Crystal record: CuIn4Sb4S (R3m)

CuIn4Sb4S was built from CdIn4Sb4S (R3m; itself a constructed crystal) by replacing Cd by Cu.

How was it computed?
Structure relaxed by r2SCAN in the program VASP. Relaxed separately: PBEsol (VASP) and the machine-learned potential PET-OMat-S.

Computing times, on virtual CPUs of a shared Intel Xeon server
Method | k-points | One run
r2SCAN (VASP) | 8×8×8 | 8.7 min on 16 CPUs
PBEsol (VASP) | 8×8×8 | 2.7 min on 8 CPUs
PET-OMat-S | n/a | under 1 s on 1 CPU
One run is the wall time to compute the 10-atom cell from scratch, at fixed geometry with those k-points, plus any analysis of its bands, orbitals and charges, which differs between methods.

A machine-learned potential finds that this structure, once disturbed, distorts and gains at least 56 meV per atom. The formation energy's elemental references include the S8 molecule. The density of states is a broadened average over interpolated bands, and can be 20% or more from the value at the Fermi level itself.

Where are the atoms?
{"space_group": "R3m (No. 160, hexagonal axes)", "abc_angstrom": [4.493, 4.493, 54.136], "angles": [90, 90, 120], "sites": [["S", "3a", 0, 0, 0.3422], ["Cu", "3a", 0, 0, 0.0024], ["In", "3a", 0, 0, 0.1976], ["In", "3a", 0, 0, 0.3875], ["In", "3a", 0, 0, 0.6026], ["In", "3a", 0, 0, 0.7925], ["Sb", "3a", 0, 0, 0.1453], ["Sb", "3a", 0, 0, 0.5502], ["Sb", "3a", 0, 0, 0.7406], ["Sb", "3a", 0, 0, 0.9553]]}

What is known of its stability?
At 0 K, PET-OMat-S finds it unstable, with imaginary vibration at the zone centre (down to 101i cm⁻¹).

What does the calculation predict?
Method | Formation energy (eV/atom) | Volume per atom (Å³) | Density of states at E_F (states/eV per atom)
r2SCAN | −0.146 | 31.54 | 0.52
PBEsol | 0.001 | 30.80 | 0.49
PET-OMat-S | −0.033 | 32.55 | n/a

It has no band gap in r2SCAN, and the states at the Fermi level are mainly Cu d and Sb p.